Relaxed surfaces of Zn2Ni9O13 (C2/m)

Miller indices refer to the conventional cell with roughly a = 9.8 Å, b = 2.9 Å, c = 16.4 Å, beta = 99.0°. A slab's termination, or an adsorbate's site, needn't be the most stable one. Unless it was free, the lattice is the bulk crystal's, which may come from another functional.

A (001) slab (18 Ni, 26 O and 4 Zn atoms, net moment 2 μB), relaxed in r2SCAN with the first 24 atoms held:
48
Lattice="2.862 0 0 -1.431 4.796 0 0 0 44.5919" pbc="T T F"
O 0 4.142 5.747
Zn 1.431 2.933 6.088
O 0 1.72 6.985
Ni 1.431 0.356 7.36
O 1.431 4.008 8.336
Ni 0 2.606 8.778
O 1.431 1.303 9.49
Ni 0 0 10.064
O 0 3.493 10.637
Ni 1.431 2.176 11.371
O 0 0.79 11.773
Ni 0 4.431 12.739
O 1.431 3.084 13.084
O 1.431 0.632 14.387
Zn 0 2.058 14.372
O 1.431 3.095 15.755
Ni 0 4.467 16.052
O 0 0.914 16.97
Ni 1.431 2.259 17.414
O 0 3.572 18.058
Ni 0 0.089 18.703
O 1.431 1.434 19.147
Ni 0 2.677 20.065
O 1.431 4.049 20.362
Zn 1.431 0.291 21.742
O 0 1.715 21.73
O 1.431 4.058 23.034
Ni 0 2.712 23.38
O 1.431 1.558 24.345
Ni 0 0.171 24.746
O 0 3.651 25.484
Ni 1.431 2.347 26.055
O 0 1.043 26.63
Ni 0 4.522 27.361
O 1.431 3.137 27.764
Ni 0 1.976 28.73
O 1.431 0.634 29.067
O 0 2.971 30.373
Zn 1.431 4.396 30.388
O 1.431 0.649 31.717
Ni 0 2.035 32.058
O 1.431 3.289 32.932
Ni 0 4.604 33.376
O 0 1.117 33.988
Ni 1.431 2.393 34.763
O 0 3.885 35.192
Ni 0 0.233 35.87
O 1.431 1.312 36.377

A (001) slab with O added as an adsorbate (54 Ni, 79 O and 12 Zn atoms, net moment 6.1 μB), relaxed in r2SCAN with the first 72 atoms held:
145
Lattice="-4.293 4.796 0 -4.293 -4.796 0 0 0 44.5919" pbc="T T F"
O -7.155 1.298 5.713
O -4.293 1.298 5.713
O -1.431 1.298 5.713
Ni -4.293 -4.578 6.219
Ni -5.724 0.218 6.219
Ni -2.862 0.218 6.219
O -7.155 -0.926 6.898
O -4.293 -0.926 6.898
O -1.431 -0.926 6.898
Ni -5.724 -2.418 7.329
Ni -2.862 -2.418 7.329
Ni -4.293 2.378 7.329
O -4.293 -3.696 8.098
O -5.724 1.1 8.098
O -2.862 1.1 8.098
Ni -7.155 -0.205 8.706
Ni -4.293 -0.205 8.706
Ni -1.431 -0.205 8.706
O -5.724 -1.515 9.156
O -2.862 -1.515 9.156
O -4.293 3.281 9.156
Ni -4.293 -2.777 10.05
Ni -5.724 2.019 10.05
Ni -2.862 2.019 10.05
O -7.155 0.647 10.348
O -4.293 0.647 10.348
O -1.431 0.647 10.348
O -4.293 -1.816 11.715
Zn -5.724 -0.39 11.73
Zn -2.862 -0.39 11.73
O -5.724 2.98 11.715
O -2.862 2.98 11.715
Zn -4.293 4.406 11.73
O -7.155 0.636 13.018
O -4.293 0.636 13.018
O -1.431 0.636 13.018
Ni -4.293 -2.813 13.363
Ni -5.724 1.983 13.363
Ni -2.862 1.983 13.363
O -5.724 -1.658 14.33
O -2.862 -1.658 14.33
O -4.293 3.138 14.33
Ni -7.155 -0.272 14.732
Ni -4.293 -0.272 14.732
Ni -1.431 -0.272 14.732
O -4.293 -3.751 15.465
O -5.724 1.045 15.465
O -2.862 1.045 15.465
Ni -5.724 -2.448 16.039
Ni -2.862 -2.448 16.039
Ni -4.293 2.348 16.039
O -7.155 -1.146 16.612
O -4.293 -1.146 16.612
O -1.431 -1.146 16.612
Ni -4.293 -4.625 17.346
Ni -5.724 0.171 17.346
Ni -2.862 0.171 17.346
O -7.155 1.558 17.748
O -4.293 1.558 17.748
O -1.431 1.558 17.748
Ni -4.293 -2.083 18.714
Ni -5.724 2.713 18.714
Ni -2.862 2.713 18.714
O -5.724 -0.736 19.059
O -2.862 -0.736 19.059
O -4.293 4.06 19.059
Zn -7.155 0.289 20.347
Zn -4.293 0.289 20.347
Zn -1.431 0.289 20.347
O -4.293 -3.08 20.362
O -5.724 1.716 20.362
O -2.862 1.716 20.362
O -5.7 -0.749 21.729
O -2.838 -0.749 21.729
O -4.269 4.047 21.729
Ni -4.275 -2.12 22.027
Ni -5.706 2.676 22.027
Ni -2.843 2.676 22.027
O -7.142 1.433 22.947
O -4.28 1.433 22.946
O -1.418 1.433 22.947
Ni -4.273 -4.708 23.39
Ni -5.704 0.087 23.39
Ni -2.842 0.087 23.39
O -7.124 -1.227 24.034
O -4.262 -1.228 24.035
O -1.4 -1.227 24.034
Ni -5.704 -2.54 24.678
Ni -2.842 -2.54 24.678
Ni -4.273 2.256 24.676
O -4.281 -3.884 25.123
O -5.712 0.913 25.125
O -2.85 0.913 25.125
Ni -7.139 -0.334 26.041
Ni -4.277 -0.334 26.043
Ni -1.414 -0.334 26.041
O -5.697 -1.705 26.335
O -2.834 -1.705 26.335
O -4.265 3.089 26.332
Zn -4.32 -2.748 27.718
O -7.181 0.626 27.707
O -4.318 0.624 27.713
O -1.454 0.626 27.707
Zn -5.751 2.044 27.713
Zn -2.889 2.044 27.713
O -5.793 -1.72 29.007
O -2.93 -1.719 29.007
O -4.362 3.088 28.997
Ni -7.214 -0.376 29.36
Ni -4.354 -0.382 29.371
Ni -1.493 -0.376 29.36
O -4.354 -4.032 30.331
O -5.79 0.762 30.318
O -2.917 0.762 30.318
Ni -5.785 -2.639 30.721
Ni -2.925 -2.639 30.721
Ni -4.355 2.154 30.699
O -4.358 -1.332 31.444
O -7.223 -1.323 31.454
O -1.492 -1.324 31.454
Ni -5.793 -0.028 32.039
Ni -2.917 -0.029 32.039
Ni -0.062 -0.018 32.043
O -7.231 1.276 32.643
O -4.353 1.258 32.605
O -1.475 1.276 32.644
Ni -4.355 -2.211 33.342
Ni -5.783 2.587 33.309
Ni -2.927 2.587 33.309
O -5.78 -0.831 33.788
O -2.93 -0.831 33.788
O -4.355 3.998 33.766
Ni -4.355 0.401 34.612
Ni -7.227 0.294 34.763
Ni -1.483 0.294 34.763
O -5.806 1.644 35.018
O -2.903 1.643 35.018
O -4.355 -2.923 35.325
Zn -5.843 -1.932 35.991
Zn -2.867 -1.931 35.991
Zn -4.355 2.736 36.309
O -7.2 -0.761 36.388
O -1.51 -0.761 36.388
O -4.355 -0.166 36.492
O -4.355 0.866 37.327

A (001) slab with O added as an adsorbate (54 Ni, 79 O and 12 Zn atoms, net moment 6.1 μB), relaxed in r2SCAN with the first 72 atoms held:
145
Lattice="-4.293 4.796 0 -4.293 -4.796 0 0 0 44.5919" pbc="T T F"
O -7.155 1.298 5.713
O -4.293 1.298 5.713
O -1.431 1.298 5.713
Ni -4.293 -4.578 6.219
Ni -5.724 0.218 6.219
Ni -2.862 0.218 6.219
O -7.155 -0.926 6.898
O -4.293 -0.926 6.898
O -1.431 -0.926 6.898
Ni -5.724 -2.418 7.329
Ni -2.862 -2.418 7.329
Ni -4.293 2.378 7.329
O -4.293 -3.696 8.098
O -5.724 1.1 8.098
O -2.862 1.1 8.098
Ni -7.155 -0.205 8.706
Ni -4.293 -0.205 8.706
Ni -1.431 -0.205 8.706
O -5.724 -1.515 9.156
O -2.862 -1.515 9.156
O -4.293 3.281 9.156
Ni -4.293 -2.777 10.05
Ni -5.724 2.019 10.05
Ni -2.862 2.019 10.05
O -7.155 0.647 10.348
O -4.293 0.647 10.348
O -1.431 0.647 10.348
O -4.293 -1.816 11.715
Zn -5.724 -0.39 11.73
Zn -2.862 -0.39 11.73
O -5.724 2.98 11.715
O -2.862 2.98 11.715
Zn -4.293 4.406 11.73
O -7.155 0.636 13.018
O -4.293 0.636 13.018
O -1.431 0.636 13.018
Ni -4.293 -2.813 13.363
Ni -5.724 1.983 13.363
Ni -2.862 1.983 13.363
O -5.724 -1.658 14.33
O -2.862 -1.658 14.33
O -4.293 3.138 14.33
Ni -7.155 -0.272 14.732
Ni -4.293 -0.272 14.732
Ni -1.431 -0.272 14.732
O -4.293 -3.751 15.465
O -5.724 1.045 15.465
O -2.862 1.045 15.465
Ni -5.724 -2.448 16.039
Ni -2.862 -2.448 16.039
Ni -4.293 2.348 16.039
O -7.155 -1.146 16.612
O -4.293 -1.146 16.612
O -1.431 -1.146 16.612
Ni -4.293 -4.625 17.346
Ni -5.724 0.171 17.346
Ni -2.862 0.171 17.346
O -7.155 1.558 17.748
O -4.293 1.558 17.748
O -1.431 1.558 17.748
Ni -4.293 -2.083 18.714
Ni -5.724 2.713 18.714
Ni -2.862 2.713 18.714
O -5.724 -0.736 19.059
O -2.862 -0.736 19.059
O -4.293 4.06 19.059
Zn -7.155 0.289 20.347
Zn -4.293 0.289 20.347
Zn -1.431 0.289 20.347
O -4.293 -3.08 20.362
O -5.724 1.716 20.362
O -2.862 1.716 20.362
O -5.72 -0.747 21.73
O -2.858 -0.747 21.73
O -4.289 4.049 21.73
Ni -4.29 -2.119 22.027
Ni -5.721 2.677 22.027
Ni -2.859 2.677 22.027
O -7.154 1.435 22.946
O -4.292 1.435 22.946
O -1.43 1.435 22.946
Ni -4.29 -4.706 23.39
Ni -5.721 0.09 23.39
Ni -2.859 0.09 23.39
O -7.149 -1.224 24.034
O -4.287 -1.224 24.034
O -1.425 -1.224 24.034
Ni -5.72 -2.536 24.677
Ni -2.859 -2.536 24.677
Ni -4.29 2.26 24.678
O -4.294 -3.881 25.123
O -5.725 0.915 25.123
O -2.862 0.915 25.123
Ni -7.156 -0.329 26.041
Ni -4.294 -0.328 26.042
Ni -1.432 -0.329 26.041
O -5.716 -1.7 26.334
O -2.855 -1.7 26.334
O -4.285 3.095 26.335
Zn -4.332 -2.739 27.715
O -7.194 0.632 27.707
O -4.33 0.632 27.711
O -1.467 0.632 27.707
Zn -5.764 2.053 27.719
Zn -2.901 2.053 27.719
O -5.8 -1.71 29.002
O -2.933 -1.71 29.003
O -4.367 3.091 29.003
Ni -7.221 -0.368 29.36
Ni -4.36 -0.371 29.366
Ni -1.499 -0.368 29.36
O -4.361 -4.017 30.326
O -5.795 0.778 30.323
O -2.925 0.778 30.323
Ni -5.792 -2.627 30.718
Ni -2.932 -2.627 30.718
Ni -4.362 2.17 30.711
O -4.363 -1.311 31.438
O -7.223 -1.304 31.45
O -1.504 -1.304 31.45
Ni -5.789 -0.01 32.038
Ni -2.935 -0.01 32.038
Ni -0.069 -0.005 32.036
O -7.229 1.283 32.642
O -4.361 1.284 32.604
O -1.493 1.283 32.642
Ni -4.362 -2.197 33.336
Ni -5.795 2.606 33.31
Ni -2.928 2.606 33.309
O -5.775 -0.805 33.773
O -2.949 -0.805 33.773
O -4.362 4.005 33.763
Ni -7.205 0.337 34.716
Ni -1.519 0.337 34.715
Ni -4.362 0.368 34.706
O -5.772 1.7 35.056
O -2.952 1.7 35.056
O -4.362 -3.012 35.204
Zn -4.362 2.981 36.025
Zn -5.83 -2.011 36.074
Zn -2.894 -2.01 36.074
O -7.143 -0.699 36.343
O -1.58 -0.699 36.342
O -4.362 0.117 36.641
O -4.363 -1.072 37.262

A (001) slab with O added as an adsorbate (54 Ni, 79 O and 12 Zn atoms, net moment 5.9 μB), relaxed in r2SCAN with the first 72 atoms held:
145
Lattice="-4.293 4.796 0 -4.293 -4.796 0 0 0 44.5919" pbc="T T F"
O -7.155 -0.654 5.747
O -4.293 -0.654 5.747
O -1.431 -0.654 5.747
Zn -5.724 -1.863 6.088
Zn -2.862 -1.863 6.088
Zn -4.293 2.933 6.088
O -4.293 -3.076 6.985
O -5.724 1.72 6.985
O -2.862 1.72 6.985
Ni -7.155 0.356 7.36
Ni -4.293 0.356 7.36
Ni -1.431 0.356 7.36
O -5.724 -0.788 8.336
O -2.862 -0.788 8.336
O -4.293 4.008 8.336
Ni -4.293 -2.19 8.778
Ni -5.724 2.606 8.778
Ni -2.862 2.606 8.778
O -7.155 1.303 9.49
O -4.293 1.303 9.49
O -1.431 1.303 9.49
Ni -5.724 0 10.064
Ni -2.862 0 10.064
Ni 0 0 10.064
O -7.155 -1.303 10.637
O -4.293 -1.303 10.637
O -1.431 -1.303 10.637
Ni -5.724 -2.62 11.371
Ni -2.862 -2.62 11.371
Ni -4.293 2.176 11.371
O -4.293 -4.006 11.773
O -5.724 0.79 11.773
O -2.862 0.79 11.773
Ni -7.155 -0.365 12.739
Ni -4.293 -0.365 12.739
Ni -1.431 -0.365 12.739
O -5.724 -1.712 13.084
O -2.862 -1.712 13.084
O -4.293 3.084 13.084
Zn -4.293 -2.738 14.372
O -7.155 0.632 14.387
O -4.293 0.632 14.387
O -1.431 0.632 14.387
Zn -5.724 2.058 14.372
Zn -2.862 2.058 14.372
O -5.724 -1.701 15.755
O -2.862 -1.701 15.755
O -4.293 3.095 15.755
Ni -7.155 -0.329 16.052
Ni -4.293 -0.329 16.052
Ni -1.431 -0.329 16.052
O -4.293 -3.882 16.97
O -5.724 0.914 16.97
O -2.862 0.914 16.97
Ni -5.724 -2.537 17.414
Ni -2.862 -2.537 17.414
Ni -4.293 2.259 17.414
O -7.155 -1.224 18.058
O -4.293 -1.224 18.058
O -1.431 -1.224 18.058
Ni -4.293 -4.707 18.703
Ni -5.724 0.089 18.703
Ni -2.862 0.089 18.703
O -7.155 1.434 19.147
O -4.293 1.434 19.147
O -1.431 1.434 19.147
Ni -4.293 -2.12 20.065
Ni -5.724 2.677 20.065
Ni -2.862 2.677 20.065
O -5.724 -0.747 20.362
O -2.862 -0.747 20.362
O -4.293 4.049 20.362
O -4.293 -3.081 21.73
Zn -7.155 0.292 21.742
Zn -4.293 0.292 21.742
Zn -1.431 0.292 21.742
O -5.724 1.715 21.73
O -2.862 1.716 21.73
O -5.724 -0.737 23.034
O -2.862 -0.737 23.034
O -4.293 4.059 23.034
Ni -4.293 -2.082 23.379
Ni -5.724 2.714 23.379
Ni -2.862 2.714 23.379
O -7.155 1.561 24.344
O -4.293 1.561 24.343
O -1.431 1.561 24.343
Ni -4.293 -4.622 24.746
Ni -5.724 0.174 24.746
Ni -2.862 0.174 24.746
O -7.155 -1.14 25.485
O -4.293 -1.14 25.485
O -1.431 -1.14 25.484
Ni -5.724 -2.445 26.054
Ni -2.862 -2.444 26.055
Ni -4.293 2.351 26.054
O -4.293 -3.749 26.628
O -5.724 1.047 26.628
O -2.862 1.048 26.63
Ni -7.155 -0.268 27.361
Ni -4.293 -0.269 27.362
Ni -1.431 -0.269 27.363
O -5.724 -1.654 27.765
O -2.862 -1.653 27.765
O -4.293 3.142 27.765
Ni -4.293 -2.812 28.731
Ni -5.724 1.984 28.731
Ni -2.862 1.98 28.727
O -7.155 0.644 29.066
O -4.295 0.64 29.071
O -1.429 0.64 29.071
O -4.294 -1.818 30.374
Zn -5.722 -0.39 30.383
Zn -2.862 -0.394 30.391
O -5.723 2.978 30.374
O -2.862 2.982 30.363
Zn -4.295 4.406 30.383
O -7.155 0.654 31.713
O -4.282 0.659 31.733
O -1.442 0.659 31.733
Ni -2.862 2.05 32.041
Ni -4.292 -2.755 32.058
Ni -5.725 2.041 32.058
O -5.73 -1.507 32.93
O -2.862 -1.494 32.939
O -4.287 3.289 32.93
Ni -7.155 -0.185 33.376
Ni -4.292 -0.186 33.384
Ni -1.431 -0.186 33.384
O -4.292 -3.679 33.985
O -5.724 1.117 33.985
O -2.861 1.076 34.109
Ni -5.719 -2.392 34.754
Ni -2.862 -2.4 34.77
Ni -4.297 2.404 34.754
O -7.155 -0.903 35.195
O -4.31 -0.918 35.17
O -1.412 -0.918 35.17
Ni -4.295 -4.565 35.879
Ni -5.721 0.232 35.879
Ni -2.861 0.229 35.929
O -7.155 1.312 36.372
O -4.302 1.338 36.352
O -1.421 1.338 36.352
O -2.86 -0.575 37.448

A (001) slab with O2H added as an adsorbate (1 H, 54 Ni, 80 O and 12 Zn atoms, net moment 6.9 μB), relaxed in r2SCAN with the first 72 atoms held:
147
Lattice="-4.293 4.796 0 -4.293 -4.796 0 0 0 44.5919" pbc="T T F"
O -7.155 -0.654 5.747
O -4.293 -0.654 5.747
O -1.431 -0.654 5.747
Zn -5.724 -1.863 6.088
Zn -2.862 -1.863 6.088
Zn -4.293 2.933 6.088
O -4.293 -3.076 6.985
O -5.724 1.72 6.985
O -2.862 1.72 6.985
Ni -7.155 0.356 7.36
Ni -4.293 0.356 7.36
Ni -1.431 0.356 7.36
O -5.724 -0.788 8.336
O -2.862 -0.788 8.336
O -4.293 4.008 8.336
Ni -4.293 -2.19 8.778
Ni -5.724 2.606 8.778
Ni -2.862 2.606 8.778
O -7.155 1.303 9.49
O -4.293 1.303 9.49
O -1.431 1.303 9.49
Ni -5.724 0 10.064
Ni -2.862 0 10.064
Ni 0 0 10.064
O -7.155 -1.303 10.637
O -4.293 -1.303 10.637
O -1.431 -1.303 10.637
Ni -5.724 -2.62 11.371
Ni -2.862 -2.62 11.371
Ni -4.293 2.176 11.371
O -4.293 -4.006 11.773
O -5.724 0.79 11.773
O -2.862 0.79 11.773
Ni -7.155 -0.365 12.739
Ni -4.293 -0.365 12.739
Ni -1.431 -0.365 12.739
O -5.724 -1.712 13.084
O -2.862 -1.712 13.084
O -4.293 3.084 13.084
Zn -4.293 -2.738 14.372
O -7.155 0.632 14.387
O -4.293 0.632 14.387
O -1.431 0.632 14.387
Zn -5.724 2.058 14.372
Zn -2.862 2.058 14.372
O -5.724 -1.701 15.755
O -2.862 -1.701 15.755
O -4.293 3.095 15.755
Ni -7.155 -0.329 16.052
Ni -4.293 -0.329 16.052
Ni -1.431 -0.329 16.052
O -4.293 -3.882 16.97
O -5.724 0.914 16.97
O -2.862 0.914 16.97
Ni -5.724 -2.537 17.414
Ni -2.862 -2.537 17.414
Ni -4.293 2.259 17.414
O -7.155 -1.224 18.058
O -4.293 -1.224 18.058
O -1.431 -1.224 18.058
Ni -4.293 -4.707 18.703
Ni -5.724 0.089 18.703
Ni -2.862 0.089 18.703
O -7.155 1.434 19.147
O -4.293 1.434 19.147
O -1.431 1.434 19.147
Ni -4.293 -2.12 20.065
Ni -5.724 2.677 20.065
Ni -2.862 2.677 20.065
O -5.724 -0.747 20.362
O -2.862 -0.747 20.362
O -4.293 4.049 20.362
O -4.307 -3.079 21.73
Zn -7.171 0.293 21.741
Zn -4.309 0.293 21.742
Zn -1.447 0.293 21.742
O -5.738 1.717 21.73
O -2.876 1.717 21.73
O -5.745 -0.734 23.034
O -2.883 -0.734 23.034
O -4.314 4.062 23.034
Ni -4.314 -2.079 23.379
Ni -5.745 2.717 23.379
Ni -2.883 2.716 23.378
O -7.177 1.564 24.342
O -4.315 1.564 24.342
O -1.453 1.564 24.342
Ni -4.316 -4.619 24.745
Ni -5.747 0.177 24.745
Ni -2.885 0.177 24.745
O -7.179 -1.136 25.484
O -4.317 -1.138 25.482
O -1.455 -1.138 25.481
Ni -5.749 -2.441 26.053
Ni -2.886 -2.441 26.053
Ni -4.317 2.355 26.053
O -4.317 -3.745 26.626
O -5.75 1.051 26.626
O -2.887 1.052 26.624
Ni -7.181 -0.263 27.36
Ni -4.319 -0.264 27.361
Ni -1.457 -0.264 27.361
O -2.888 -1.65 27.762
O -5.751 -1.65 27.763
O -4.319 3.147 27.763
Ni -4.321 -2.806 28.729
Ni -5.751 1.99 28.729
Ni -2.89 1.991 28.73
O -4.321 0.649 29.067
O -1.46 0.648 29.068
O -7.183 0.651 29.062
O -4.324 -1.807 30.369
Zn -5.752 -0.378 30.39
Zn -2.891 -0.383 30.384
O -5.752 2.988 30.37
O -2.892 2.991 30.368
Zn -4.325 4.418 30.391
O -7.186 0.669 31.715
O -4.317 0.669 31.725
O -1.464 0.669 31.728
Ni -2.891 2.058 32.048
Ni -4.324 -2.741 32.054
Ni -5.754 2.056 32.055
O -5.756 -1.487 32.929
O -2.895 -1.479 32.917
O -4.328 3.313 32.931
Ni -7.186 -0.172 33.378
Ni -4.324 -0.17 33.376
Ni -1.465 -0.167 33.381
O -4.319 -3.666 34.003
O -5.756 1.136 33.983
O -2.894 1.101 34.052
Ni -2.892 -2.38 34.737
Ni -5.76 -2.38 34.765
Ni -4.324 2.422 34.757
O -7.178 -0.89 35.192
O -4.342 -0.899 35.16
O -1.467 -0.891 35.163
Ni -4.332 -4.54 35.891
Ni -5.738 0.247 35.864
Ni -2.895 0.232 35.93
O -4.337 1.345 36.356
O -7.152 1.353 36.39
O -1.472 1.353 36.362
H -2.36 -2.287 37.413
O -3.03 -0.542 37.588
O -2.033 -1.426 37.836

A (001) slab with O2H added as an adsorbate (1 H, 54 Ni, 80 O and 12 Zn atoms, net moment 5.4 μB), relaxed in r2SCAN with the first 72 atoms held:
147
Lattice="-4.293 4.796 0 -4.293 -4.796 0 0 0 44.5919" pbc="T T F"
O -7.155 1.298 5.713
O -4.293 1.298 5.713
O -1.431 1.298 5.713
Ni -4.293 -4.578 6.219
Ni -5.724 0.218 6.219
Ni -2.862 0.218 6.219
O -7.155 -0.926 6.898
O -4.293 -0.926 6.898
O -1.431 -0.926 6.898
Ni -5.724 -2.418 7.329
Ni -2.862 -2.418 7.329
Ni -4.293 2.378 7.329
O -4.293 -3.696 8.098
O -5.724 1.1 8.098
O -2.862 1.1 8.098
Ni -7.155 -0.205 8.706
Ni -4.293 -0.205 8.706
Ni -1.431 -0.205 8.706
O -5.724 -1.515 9.156
O -2.862 -1.515 9.156
O -4.293 3.281 9.156
Ni -4.293 -2.777 10.05
Ni -5.724 2.019 10.05
Ni -2.862 2.019 10.05
O -7.155 0.647 10.348
O -4.293 0.647 10.348
O -1.431 0.647 10.348
O -4.293 -1.816 11.715
Zn -5.724 -0.39 11.73
Zn -2.862 -0.39 11.73
O -5.724 2.98 11.715
O -2.862 2.98 11.715
Zn -4.293 4.406 11.73
O -7.155 0.636 13.018
O -4.293 0.636 13.018
O -1.431 0.636 13.018
Ni -4.293 -2.813 13.363
Ni -5.724 1.983 13.363
Ni -2.862 1.983 13.363
O -5.724 -1.658 14.33
O -2.862 -1.658 14.33
O -4.293 3.138 14.33
Ni -7.155 -0.272 14.732
Ni -4.293 -0.272 14.732
Ni -1.431 -0.272 14.732
O -4.293 -3.751 15.465
O -5.724 1.045 15.465
O -2.862 1.045 15.465
Ni -5.724 -2.448 16.039
Ni -2.862 -2.448 16.039
Ni -4.293 2.348 16.039
O -7.155 -1.146 16.612
O -4.293 -1.146 16.612
O -1.431 -1.146 16.612
Ni -4.293 -4.625 17.346
Ni -5.724 0.171 17.346
Ni -2.862 0.171 17.346
O -7.155 1.558 17.748
O -4.293 1.558 17.748
O -1.431 1.558 17.748
Ni -4.293 -2.083 18.714
Ni -5.724 2.713 18.714
Ni -2.862 2.713 18.714
O -5.724 -0.736 19.059
O -2.862 -0.736 19.059
O -4.293 4.06 19.059
Zn -7.155 0.289 20.347
Zn -4.293 0.289 20.347
Zn -1.431 0.289 20.347
O -4.293 -3.08 20.362
O -5.724 1.716 20.362
O -2.862 1.716 20.362
O -5.705 -0.748 21.728
O -2.843 -0.747 21.728
O -4.274 4.049 21.728
Ni -4.277 -2.119 22.026
Ni -5.708 2.677 22.026
Ni -2.846 2.677 22.026
O -7.138 1.434 22.943
O -4.276 1.434 22.943
O -1.414 1.434 22.943
Ni -4.275 -4.707 23.387
Ni -5.706 0.089 23.387
Ni -2.844 0.089 23.387
O -7.135 -1.225 24.031
O -4.273 -1.225 24.031
O -1.411 -1.225 24.031
Ni -5.705 -2.537 24.675
Ni -2.843 -2.537 24.675
Ni -4.274 2.259 24.674
O -4.275 -3.881 25.12
O -5.706 0.915 25.121
O -2.844 0.915 25.12
Ni -7.135 -0.33 26.037
Ni -4.272 -0.33 26.038
Ni -1.41 -0.33 26.036
O -5.704 -1.701 26.332
O -2.842 -1.702 26.331
O -4.273 3.094 26.33
Zn -4.267 -2.742 27.715
O -7.13 0.631 27.703
O -4.267 0.629 27.704
O -1.406 0.631 27.701
Zn -5.698 2.052 27.711
Zn -2.836 2.054 27.714
O -5.694 -1.715 29
O -2.832 -1.711 28.998
O -4.263 3.087 28.994
Ni -7.125 -0.372 29.356
Ni -4.264 -0.373 29.357
Ni -1.401 -0.369 29.351
O -4.264 -4.018 30.319
O -5.696 0.773 30.314
O -2.829 0.776 30.317
Ni -5.693 -2.628 30.718
Ni -2.83 -2.63 30.71
Ni -4.264 2.164 30.705
O -7.131 -1.314 31.439
O -4.261 -1.309 31.44
O -1.399 -1.31 31.446
Ni -8.557 -0.008 32.027
Ni -5.696 -0.021 32.027
Ni -2.828 -0.013 32.026
O -7.124 1.277 32.617
O -4.26 1.279 32.616
O -1.4 1.284 32.635
Ni -4.249 -2.206 33.332
Ni -5.693 2.604 33.316
Ni -2.843 2.596 33.32
O -2.835 -0.804 33.745
O -4.262 4.01 33.744
O -5.686 -0.824 33.764
Ni -4.258 0.375 34.617
Ni -1.401 0.322 34.744
Ni -7.122 0.354 34.717
O -5.679 1.669 35.031
O -2.864 1.674 35.098
O -4.258 -3.044 35.179
Zn -5.715 -1.896 35.928
Zn -2.775 -2.028 36.206
Zn -4.246 2.873 36.194
O -7.107 -0.68 36.321
O -1.403 -0.67 36.314
O -4.228 -0.656 36.388
H -4.351 -0.065 37.142
O -5.002 1.773 37.843
O -6.279 1.807 37.921
